Relaxed crystal structures

Li2SrSe2 (P-3m1), relaxed in r2SCAN:
{"group": "P-3m1", "cell": {"a": 4.332, "c": 7.148}, "sites": [["Li", "2d", "1/3", "2/3", 0.3798], ["Sr", "1a", 0, 0, 0], ["Se", "2d", "1/3", "2/3", 0.7405]]}

Cd4ZnSe5 (R3m), relaxed in r2SCAN:
{"group": "R3m", "cell": {"a": 4.263, "c": 52.551}, "sites": [["Cd", "3a", 0, 0, 0], ["Cd", "3a", 0, 0, 0.1966], ["Cd", "3a", 0, 0, 0.4018], ["Cd", "3a", 0, 0, 0.5983], ["Zn", "3a", 0, 0, 0.7988], ["Se", "3a", 0, 0, 0.0503], ["Se", "3a", 0, 0, 0.2469], ["Se", "3a", 0, 0, 0.4523], ["Se", "3a", 0, 0, 0.6486], ["Se", "3a", 0, 0, 0.8454]]}

Cd4ZnSe5 (I-4), relaxed in r2SCAN:
{"group": "I-4", "cell": {"a": 9.532, "c": 6.041}, "sites": [["Zn", "2a", 0, 0, 0], ["Cd", "8g", 0.3987, 0.2044, -0.0004], ["Se", "2c", 0, 0.5, 0.25], ["Se", "8g", 0.1905, 0.0931, 0.2334]]}

Ag4Hg3Sn2Se9 (P1), relaxed in r2SCAN:
{"group": "P1", "cell": {"a": 7.444, "b": 7.392, "c": 10.493, "alpha": 92.63, "beta": 89.47, "gamma": 119.49}, "sites": [["Ag", "1a", 0, 0, 0], ["Ag", "1a", 0.0638, 0.6793, 0.2818], ["Ag", "1a", 0.0362, 0.3567, 0.6687], ["Ag", "1a", 0.3058, 0.6187, -0.0905], ["Hg", "1a", 0.3284, 0.4123, 0.3338], ["Hg", "1a", 0.7984, 0.8109, 0.5582], ["Hg", "1a", 0.7025, 0.0543, 0.2662], ["Sn", "1a", 0.371, 1.0214, 0.6228], ["Sn", "1a", 0.6628, 0.3403, -0.0307], ["Se", "1a", -0.018, 0.3513, 0.4096], ["Se", "1a", 0.0579, 0.022, 0.733], ["Se", "1a", 0.4043, 0.7069, 0.6736], ["Se", "1a", 0.3522, 1.0428, 0.3811], ["Se", "1a", 0.3441, 0.3517, 0.0493], ["Se", "1a", 0.684, 0.3642, 0.7187], ["Se", "1a", 0.6422, -0.0069, 0.0193], ["Se", "1a", 0.7063, 0.6981, 0.3292], ["Se", "1a", 1.0096, 0.6543, 0.0315]]}

Cs6CdSe4 (P63mc), relaxed in r2SCAN:
{"group": "P6_3mc", "cell": {"a": 11.185, "c": 8.692}, "sites": [["Cs", "6c", 0.1479, 0.8521, 0], ["Cs", "6c", 0.4715, 0.5285, 0.3192], ["Cd", "2b", "1/3", "2/3", 0.7036], ["Se", "2b", "1/3", "2/3", 0.0187], ["Se", "6c", 0.1989, 0.8011, 0.6084]]}

AgGaGe2Se6 (Cc), relaxed in r2SCAN:
{"group": "Cc", "cell": {"a": 7.216, "b": 12.509, "c": 12.56, "beta": 105.7}, "sites": [["Ag", "4a", 0, 0.205, 0], ["Ga", "4a", 0.0702, 0.1242, 0.5864], ["Ge", "4a", 0.2265, 0.0026, 0.8585], ["Ge", "4a", 0.4422, 0.2518, 0.809], ["Se", "4a", 0.0241, 0.4311, 0.3389], ["Se", "4a", 0.2331, 0.0337, 0.0447], ["Se", "4a", 0.2546, 0.2892, 0.6269], ["Se", "4a", 0.2612, 0.1835, 0.3205], ["Se", "4a", 0.292, 0.3328, 0.9349], ["Se", "4a", 0.4472, 0.4252, 0.2393]]}

LiGaGe2Se6 (Cc), relaxed in r2SCAN:
{"group": "Cc", "cell": {"a": 7.234, "b": 12.549, "c": 12.363, "beta": 104.33}, "sites": [["Li", "4a", 0, 0.202, 0], ["Ga", "4a", 0.0696, 0.1294, 0.6032], ["Ge", "4a", 0.2272, 0.0036, 0.8765], ["Ge", "4a", 0.4395, 0.2533, 0.8211], ["Se", "4a", 0.0208, 0.4293, 0.351], ["Se", "4a", 0.2261, 0.0315, 0.0637], ["Se", "4a", 0.258, 0.2911, 0.6384], ["Se", "4a", 0.256, 0.1806, 0.3329], ["Se", "4a", 0.2913, 0.3319, 0.9524], ["Se", "4a", 0.452, 0.4191, 0.2631]]}
